Relaxed structures from a DFT study of Ga on Ir's site in Ir (Fm-3m)

They can include metastable forms and reference structures, such as a clean host or a free molecule. Learned potentials proposed many of the starting structures, and made any amorphous part.

A periodic cell (GaIr107), relaxed in PBEsol:
108
Lattice="0 0 11.4899 11.4899 0 0 0 11.4899 0" pbc="T T T"
Ir 1.913 0.004 1.911
Ir 5.742 0.003 1.912
Ir 9.574 0.004 1.913
Ir 3.829 1.92 1.912
Ir 7.657 1.919 1.912
Ir 11.487 1.92 1.912
Ir 1.913 3.834 1.913
Ir 5.742 3.832 1.913
Ir 9.574 3.832 1.913
Ir 3.827 5.748 1.914
Ir 7.657 5.748 1.911
Ir 11.488 5.749 1.914
Ir 1.913 7.662 1.913
Ir 5.742 7.664 1.913
Ir 9.573 7.664 1.912
Ir 3.829 9.577 1.913
Ir 7.657 9.577 1.913
Ir 11.486 9.577 1.912
Ir 0.005 0.003 3.834
Ir 3.821 0.003 3.833
Ir 7.657 0.004 3.819
Ir 1.912 1.921 3.828
Ir 5.741 1.92 3.825
Ir 9.574 1.92 3.825
Ir 3.827 3.833 3.826
Ir 7.658 3.841 3.834
Ir 11.487 3.833 3.826
Ir 1.912 5.748 3.827
Ir 5.74 5.748 3.827
Ir 9.575 5.749 3.827
Ir 3.828 7.663 3.826
Ir 7.658 7.656 3.834
Ir 11.487 7.664 3.826
Ir 1.912 9.576 3.827
Ir 5.741 9.576 3.825
Ir 9.574 9.577 3.825
Ir 1.913 0.003 5.741
Ir 5.742 0.003 5.741
Ir 9.572 0.003 5.741
Ir 3.827 1.921 5.741
Ir 7.657 1.918 5.741
Ir 11.488 1.921 5.742
Ir 1.913 3.834 5.741
Ir 5.74 3.834 5.741
Ir 9.575 3.834 5.741
Ir 3.827 5.748 5.741
Ir 7.658 5.748 5.741
Ir 11.487 5.748 5.741
Ir 1.912 7.663 5.741
Ir 5.74 7.663 5.742
Ir 9.575 7.663 5.742
Ir 3.827 9.576 5.741
Ir 7.658 9.579 5.741
Ir 11.488 9.576 5.742
Ir 0.006 0.003 7.649
Ir 3.82 0.004 7.649
Ir 7.657 3.841 7.649
Ir 7.657 7.655 7.649
Ir 7.657 0.003 7.664
Ir 1.913 1.92 7.655
Ir 5.742 1.919 7.658
Ir 9.574 1.919 7.658
Ir 3.827 3.833 7.656
Ir 11.488 3.833 7.657
Ir 1.913 5.748 7.656
Ir 5.74 5.748 7.656
Ir 9.575 5.748 7.655
Ir 3.828 7.663 7.656
Ir 11.488 7.664 7.657
Ir 1.913 9.576 7.655
Ir 5.742 9.577 7.658
Ir 9.573 9.577 7.657
Ir 1.913 0.003 9.572
Ir 5.741 0.003 9.57
Ir 9.575 0.004 9.569
Ir 3.829 1.92 9.57
Ir 7.658 1.92 9.57
Ir 11.486 1.919 9.57
Ir 1.912 3.834 9.569
Ir 5.742 3.832 9.57
Ir 9.574 3.832 9.57
Ir 3.827 5.748 9.569
Ir 7.658 5.748 9.572
Ir 11.488 5.748 9.569
Ir 1.913 7.663 9.569
Ir 5.742 7.664 9.57
Ir 9.574 7.665 9.57
Ir 3.829 9.577 9.57
Ir 7.658 9.576 9.569
Ir 11.486 9.577 9.57
Ir 3.836 0.003 11.486
Ga 7.662 0.001 11.483
Ir 11.48 0.003 11.486
Ir 1.913 1.918 11.486
Ir 5.742 1.919 11.486
Ir 9.575 1.921 11.486
Ir 0.006 3.841 11.486
Ir 3.821 3.84 11.486
Ir 7.658 3.826 11.486
Ir 1.913 5.748 11.486
Ir 5.743 5.748 11.486
Ir 9.573 5.748 11.487
Ir 0.005 7.656 11.486
Ir 3.821 7.656 11.486
Ir 7.657 7.671 11.486
Ir 1.913 9.579 11.486
Ir 5.742 9.577 11.486
Ir 9.575 9.576 11.487
